Relaxed structures from a DFT study of a vacancy of O in HfZrO4 (Pc); polar orthorhombic phase, Hf and Zr in alternate (001) planes, on the O site with 2 Hf at 2.13 to 2.25 Å and 2 Zr at 2.13 to 2.26 Å

They can include metastable forms, forms that only their symmetry keeps from distorting, and reference structures, such as a clean host or a free molecule. Many lattices were held, and may come from another functional. Learned potentials proposed many of the starting structures, and made any amorphous part.

A supercell with the defect (24 Hf, 95 O and 24 Zr atoms, charge -2), relaxed in r2SCAN:
143
Lattice="-5.2731 -10.1022 5.0861 -5.25 5.0511 -10.1482 5.2808 -5.0511 -10.1641" pbc="T T T"
Zr -0.114 -1.189 -17.775
O -1.377 -4.857 -16.502
O -1.356 0.2 -16.488
O -0.699 -2.196 -15.952
Hf -2.433 -6.208 -15.253
Hf 0.2 -3.89 -15.258
Hf -2.428 -1.166 -15.242
O -3.813 -5.24 -13.963
O -1.192 -4.851 -13.981
O -3.821 -0.196 -13.963
O -1.186 0.185 -13.967
O -1.923 -7.22 -13.459
O -4.55 -7.928 -13.432
O -4.552 -2.888 -13.399
O 0.707 -2.885 -13.444
O -1.925 -2.164 -13.415
Zr -2.762 -8.911 -12.691
Zr -5.395 -6.232 -12.678
Zr -0.144 -6.223 -12.71
Zr -2.77 -3.859 -12.687
Zr 2.495 -3.875 -12.701
Zr -0.139 -1.196 -12.691
Zr -2.775 1.174 -12.678
O -4.018 -10.299 -11.407
O -1.406 -9.915 -11.404
O -4.026 -5.226 -11.405
O 1.238 -5.246 -11.429
O -1.388 -4.861 -11.416
O 3.87 -4.857 -11.406
O -4.032 -0.197 -11.41
O -1.392 0.179 -11.397
O -3.371 -7.891 -10.913
O -0.714 -7.252 -10.943
O -5.974 -7.244 -10.86
O -3.331 -2.86 -10.861
O 1.926 -2.849 -10.898
O -0.701 -2.208 -10.882
O -5.966 -2.187 -10.845
O -3.331 2.188 -10.85
Hf -2.432 -11.286 -10.158
Hf -5.074 -8.933 -10.156
Hf -2.441 -6.23 -10.16
Hf 2.814 -6.219 -10.15
Hf -5.071 1.164 -10.161
Hf 0.176 -8.872 -10.095
Hf -5.051 -3.863 -10.117
Hf 0.204 -3.895 -10.147
Hf -2.421 -1.207 -10.117
O -3.82 -10.297 -8.896
O -1.173 -9.984 -8.895
O -3.835 -5.307 -8.877
O 1.474 -5.182 -8.925
O -6.458 -4.862 -8.875
O 4.099 -4.864 -8.892
O -1.207 -4.836 -8.886
O -3.816 -0.185 -8.891
O -6.453 0.189 -8.902
O -1.182 0.196 -8.878
O -1.889 -7.382 -8.53
O 0.745 -2.853 -8.381
O -1.929 -12.291 -8.345
O -4.577 -7.954 -8.338
O 0.704 -7.943 -8.311
O -7.196 -7.223 -8.335
O 3.343 -7.202 -8.339
O -4.55 -2.896 -8.324
O -7.198 -2.172 -8.339
O -1.889 -2.176 -8.334
O -4.557 2.161 -8.339
Zr -0.132 -11.298 -7.613
Zr -2.777 -8.926 -7.626
Zr 2.458 -8.887 -7.622
Zr -5.398 -6.238 -7.612
Zr -8.039 -3.872 -7.608
Zr 2.498 -3.88 -7.633
Zr -5.395 -1.202 -7.635
Zr -0.156 -1.21 -7.608
Zr -2.763 1.178 -7.617
Zr -0.322 -6.153 -7.469
Zr -2.678 -4.007 -7.5
O -4.037 -10.311 -6.327
O 1.232 -10.293 -6.327
O -1.396 -9.901 -6.328
O 1.295 -5.257 -6.329
O -9.298 -5.241 -6.315
O -4.079 -5.214 -6.285
O -6.677 -4.863 -6.32
O -4.022 -0.214 -6.338
O -1.401 0.196 -6.324
O -0.717 -12.297 -5.794
O -3.364 -7.916 -5.822
O 1.926 -7.924 -5.758
O -5.984 -7.249 -5.781
O -8.614 -2.848 -5.793
O 1.928 -2.839 -5.821
O -5.972 -2.185 -5.796
O -3.353 2.186 -5.799
O -0.722 -7.215 -5.708
O -3.295 -2.908 -5.692
O -0.685 -2.151 -5.733
Hf -2.47 -6.187 -5.156
Hf 0.185 -13.978 -5.082
Hf -2.453 -11.275 -5.074
Hf -5.073 -8.932 -5.073
Hf 0.185 -8.925 -5.066
Hf -7.708 -6.228 -5.064
Hf -5.095 -3.86 -5.054
Hf 0.217 -3.892 -5.123
Hf -2.439 -1.187 -5.064
O -1.226 -4.847 -3.891
O -3.821 -10.277 -3.81
O -1.191 -9.914 -3.805
O -9.087 -5.236 -3.799
O -3.858 -5.235 -3.787
O -6.467 -4.86 -3.798
O -3.837 -0.184 -3.821
O -1.197 0.189 -3.802
O -1.917 -12.273 -3.277
O -4.571 -7.927 -3.263
O -7.2 -7.215 -3.252
O -4.577 -2.871 -3.252
O -1.929 -7.217 -3.23
O 0.684 -2.899 -3.213
O -1.952 -2.145 -3.218
Zr -0.176 -6.225 -2.571
Zr -2.779 -8.9 -2.53
Zr -5.402 -6.22 -2.519
Zr -2.802 -3.87 -2.548
Zr -0.153 -1.197 -2.526
O -1.409 -4.856 -1.285
O -4.036 -10.284 -1.246
O -1.406 -9.911 -1.248
O -4.053 -5.217 -1.222
O -3.364 -7.898 -0.7
O -5.991 -7.259 -0.71
O -3.353 -2.854 -0.691
O -0.712 -2.187 -0.687
Hf -2.455 -11.268 -0.002
Hf -5.093 -8.943 0.004
Hf -2.458 -6.211 -0.004
O -3.839 -10.299 1.273
O -3.827 -5.253 1.286
O -4.579 -7.947 1.819
